Relaxed crystal structures

Ta3CoB4 (P-6m2), relaxed in r2SCAN:
{"group": "P-6m2", "cell": {"a": 3.349, "c": 9.096}, "sites": [["Ta", "1a", 0, 0, 0], ["Ta", "2h", "1/3", "2/3", 0.2673], ["Co", "1b", 0, 0, 0.5], ["B", "2i", "2/3", "1/3", 0.1322], ["B", "2i", "2/3", "1/3", 0.4073]]}

Ta3CoB4 (C2/m), relaxed in r2SCAN:
{"group": "C2/m", "cell": {"a": 8.834, "b": 3.262, "c": 11.609, "beta": 97.34}, "sites": [["Ta", "4i", 0.867, 0.5, 0.0712], ["Ta", "4i", 0.1792, 0.5, 0.2017], ["Ta", "4i", 0.9134, 0.5, 0.3583], ["Co", "4i", 0.2008, 0.5, 0.4288], ["B", "4i", 0.0697, 0, 0.0656], ["B", "4i", -0.0271, 0, 0.2092], ["B", "4i", 0.1211, 0, 0.3322], ["B", "4i", 0.0884, 0, 0.4785]]}

Ta3CoB4 (Pmmm), relaxed in r2SCAN:
{"group": "Pmmm", "cell": {"a": 3.272, "b": 3.083, "c": 8.273}, "sites": [["Ta", "1a", 0, 0, 0], ["Ta", "2r", 0, 0.5, 0.3162], ["Co", "1d", 0.5, 0, 0.5], ["B", "2t", 0.5, 0.5, 0.1104], ["B", "2s", 0.5, 0, 0.2233]]}

Ta3CoB4 (Pmmm), no spin, relaxed in r2SCAN:
{"group": "Pmmm", "cell": {"a": 3.295, "b": 3.077, "c": 8.146}, "sites": [["Ta", "1a", 0, 0, 0], ["Ta", "2r", 0, 0.5, 0.3195], ["Co", "1d", 0.5, 0, 0.5], ["B", "2t", 0.5, 0.5, 0.1114], ["B", "2s", 0.5, 0, 0.2293]]}

Ta3CoB4 (Pmmn), relaxed in r2SCAN:
{"group": "Pmmn", "origin": 2, "cell": {"a": 3.277, "b": 3.105, "c": 16.303}, "sites": [["Ta", "2a", 0.25, 0.25, 0.2156], ["Ta", "2b", 0.25, 0.75, 0.0561], ["Ta", "2b", 0.25, 0.75, 0.3771], ["Co", "2b", 0.25, 0.75, 0.5356], ["B", "2a", 0.25, 0.25, 0.8398], ["B", "2a", 0.25, 0.25, 0.7289], ["B", "2b", 0.25, 0.75, 0.8993], ["B", "2b", 0.25, 0.75, 0.6718]]}

Ta3CoB4 (P21/m), relaxed in r2SCAN:
{"group": "P2_1/m", "cell": {"a": 4.604, "b": 3.139, "c": 12.142, "beta": 109.85}, "sites": [["Co", "2e", 0.3137, 0.25, 0.036], ["Ta", "2e", 0.2961, 0.25, 0.2687], ["Ta", "2e", 0.2907, 0.25, 0.5389], ["Ta", "2e", 0.281, 0.25, 0.8082], ["B", "2e", 0.898, 0.25, 0.0804], ["B", "2e", 0.8851, 0.25, 0.3497], ["B", "2e", 0.8782, 0.25, 0.6191], ["B", "2e", 0.8688, 0.25, 0.8904]]}

Ta3CoB4 (C2/m), relaxed in r2SCAN:
{"group": "C2/m", "cell": {"a": 8.858, "b": 3.264, "c": 57.687, "beta": 97.22}, "sites": [["Ta", "4i", 0.8661, 0.5, 0.0137], ["Ta", "4i", 0.1789, 0.5, 0.0412], ["Ta", "4i", 0.911, 0.5, 0.0687], ["Ta", "4i", 0.2238, 0.5, 0.0961], ["Ta", "4i", 0.956, 0.5, 0.1237], ["Ta", "4i", 0.2688, 0.5, 0.151], ["Ta", "4i", 0.001, 0.5, 0.1786], ["Ta", "4i", 0.3134, 0.5, 0.2059], ["Ta", "4i", 0.0461, 0.5, 0.2339], ["Ta", "4i", 0.3583, 0.5, 0.2603], ["Ta", "4i", 0.092, 0.5, 0.2917], ["Ta", "4i", 0.2635, 0.5, 0.3474], ["Ta", "4i", 0.0027, 0.5, 0.3829], ["Ta", "4i", 0.175, 0.5, 0.4373], ["Ta", "4i", 0.9139, 0.5, 0.4728], ["Co", "4i", 0.3809, 0.5, 0.3059], ["Co", "4i", 0.9769, 0.5, 0.3353], ["Co", "4i", 0.2911, 0.5, 0.3951], ["Co", "4i", 0.8866, 0.5, 0.4251], ["Co", "4i", 0.2023, 0.5, 0.485], ["B", "4i", 0.0695, 0, 0.0137], ["B", "4i", 0.9754, 0, 0.0412], ["B", "4i", 0.1144, 0, 0.0687], ["B", "4i", 0.0205, 0, 0.0962], ["B", "4i", 0.1593, 0, 0.1236], ["B", "4i", 0.0655, 0, 0.1511], ["B", "4i", 0.204, 0, 0.1785], ["B", "4i", 0.1102, 0, 0.2062], ["B", "4i", 0.2486, 0, 0.2331], ["B", "4i", 0.1524, 0, 0.2616], ["B", "4i", 0.2995, 0, 0.2866], ["B", "4i", 0.2656, 0, 0.3159], ["B", "4i", 0.0887, 0, 0.3245], ["B", "4i", 0.0544, 0, 0.3542], ["B", "4i", 0.2126, 0, 0.3762], ["B", "4i", 0.1775, 0, 0.4059], ["B", "4i", 0.0003, 0, 0.4143], ["B", "4i", 0.9654, 0, 0.444], ["B", "4i", 0.1234, 0, 0.4661], ["B", "4i", 0.0886, 0, 0.4958]]}

Ta3CoB4 (Pnma), relaxed in r2SCAN:
{"group": "Pnma", "cell": {"a": 6.14, "b": 3.105, "c": 17.556}, "sites": [["Ta", "4c", 0.8731, 0.25, 0.0687], ["Ta", "4c", 0.3608, 0.25, 0.1566], ["Ta", "4c", 0.0148, 0.75, 0.2136], ["Co", "4c", 0.5034, 0.75, 0.0504], ["B", "4c", 0.1677, 0.75, 0.0775], ["B", "4c", 0.2481, 0.25, 0.0298], ["B", "4c", 0.6605, 0.75, 0.1568], ["B", "4c", 0.7242, 0.25, 0.2074]]}

Ta3CoB4 (Pnma), relaxed in r2SCAN:
{"group": "Pnma", "cell": {"a": 6.369, "b": 3.09, "c": 16.91}, "sites": [["Ta", "4c", 0.8687, 0.25, 0.052], ["Ta", "4c", 0.2387, 0.25, 0.1936], ["Ta", "4c", 0.5023, 0.75, 0.0752], ["Co", "4c", 0.8695, 0.75, 0.1794], ["B", "4c", 0.1325, 0.75, 0.0899], ["B", "4c", 0.2379, 0.25, 0.0466], ["B", "4c", 0.5459, 0.75, 0.2165], ["B", "4c", 0.6269, 0.25, 0.1701]]}

TaB (Pnma), no spin, relaxed in r2SCAN:
{"group": "Pnma", "cell": {"a": 6.109, "b": 3.165, "c": 4.652}, "sites": [["Ta", "4c", 0.1751, 0.25, 0.1229], ["B", "4c", 0.0326, 0.25, 0.6047]]}

Ta3CoB4 (Amm2), relaxed in r2SCAN:
{"group": "Amm2", "cell": {"a": 23.141, "b": 3.263, "c": 8.829}, "sites": [["Ta", "2a", 0, 0, 0.645], ["Ta", "4c", 0.0681, 0, 0.3547], ["Ta", "4c", 0.1356, 0, 0.6448], ["Ta", "4c", 0.205, 0, 0.3547], ["Ta", "4c", 0.2704, 0, 0.645], ["Ta", "4c", 0.348, 0, 0.3527], ["Ta", "2b", 0.5, 0, 0.4799], ["Co", "4c", 0.3827, 0, 0.627], ["Co", "4c", 0.4506, 0, 0.2048], ["B", "2a", 0, 0, 0.9412], ["B", "4c", 0.0677, 0, 0.0583], ["B", "4c", 0.1362, 0, 0.9411], ["B", "4c", 0.2028, 0, 0.0584], ["B", "4c", 0.2736, 0, 0.9377], ["B", "4c", 0.3354, 0, 0.0649], ["B", "4c", 0.4092, 0, 0.0081], ["B", "4c", 0.4294, 0, 0.8249], ["B", "2b", 0.5, 0, 0.7549]]}

Ta3CoB4 (Cmcm), relaxed in r2SCAN:
{"group": "Cmcm", "cell": {"a": 3.309, "b": 31.232, "c": 3.189}, "sites": [["Ta", "4c", 0, 0.0401, 0.25], ["Ta", "4c", 0, 0.4018, 0.25], ["Ta", "4c", 0, 0.6811, 0.25], ["Co", "4c", 0, 0.2503, 0.25], ["B", "4c", 0, 0.4831, 0.25], ["B", "4c", 0, 0.1216, 0.25], ["B", "4c", 0, 0.8474, 0.25], ["B", "4c", 0, 0.7887, 0.25]]}

TaCoB2 (Cmcm), relaxed in r2SCAN:
{"group": "Cmcm", "cell": {"a": 3.345, "b": 13.845, "c": 3.231}, "sites": [["Ta", "4c", 0, 0.096, 0.25], ["Co", "4c", 0, 0.7512, 0.25], ["B", "4c", 0, 0.468, 0.25], ["B", "4c", 0, 0.3363, 0.25]]}

Ta3CoB4 (I41/amd), relaxed in r2SCAN:
{"group": "I4_1/amd", "origin": 2, "cell": {"a": 3.246, "c": 62.586}, "sites": [["Ta", "8e", 0, 0.25, 0.9799], ["Ta", "8e", 0, 0.25, 0.451], ["Ta", "8e", 0, 0.25, 0.0908], ["Co", "4a", 0, 0.75, 0.125], ["Co", "4b", 0, 0.25, 0.375], ["B", "8e", 0, 0.25, 0.4915], ["B", "8e", 0, 0.25, 0.9391], ["B", "8e", 0, 0.25, 0.5764], ["B", "8e", 0, 0.25, 0.6055]]}

Ta3CoB4 (Pmmm), relaxed in r2SCAN:
{"group": "Pmmm", "cell": {"a": 3.311, "b": 3.193, "c": 31.167}, "sites": [["Ta", "1a", 0, 0, 0], ["Ta", "2r", 0, 0.5, 0.0825], ["Ta", "2s", 0.5, 0, 0.1406], ["Ta", "2t", 0.5, 0.5, 0.2208], ["Ta", "2q", 0, 0, 0.2789], ["Ta", "2r", 0, 0.5, 0.3619], ["Ta", "1d", 0.5, 0, 0.5], ["Co", "2q", 0, 0, 0.4307], ["Co", "2t", 0.5, 0.5, 0.4315], ["B", "2t", 0.5, 0.5, 0.0286], ["B", "2s", 0.5, 0, 0.0598], ["B", "2r", 0, 0.5, 0.1638], ["B", "2q", 0, 0, 0.1978], ["B", "2t", 0.5, 0.5, 0.3023], ["B", "2s", 0.5, 0, 0.3335], ["B", "2s", 0.5, 0, 0.3919], ["B", "2r", 0, 0.5, 0.4702]]}

Ta3CoB4 (Amm2), relaxed in r2SCAN:
{"group": "Amm2", "cell": {"a": 3.19, "b": 3.312, "c": 31.206}, "sites": [["Ta", "2b", 0.5, 0, 0.0689], ["Ta", "2a", 0, 0, 0.1528], ["Ta", "2b", 0.5, 0, 0.7106], ["Ta", "2a", 0, 0, 0.7931], ["Ta", "2b", 0.5, 0, 0.8754], ["Ta", "2a", 0, 0, 0.4351], ["Co", "2a", 0, 0, 0.0006], ["Co", "2b", 0.5, 0, 0.5004], ["B", "2a", 0, 0, 0.5403], ["B", "2a", 0, 0, 0.5981], ["B", "2b", 0.5, 0, 0.6294], ["B", "2a", 0, 0, 0.2333], ["B", "2b", 0.5, 0, 0.2646], ["B", "2b", 0.5, 0, 0.3219], ["B", "2a", 0, 0, 0.3536], ["B", "2b", 0.5, 0, 0.9586]]}
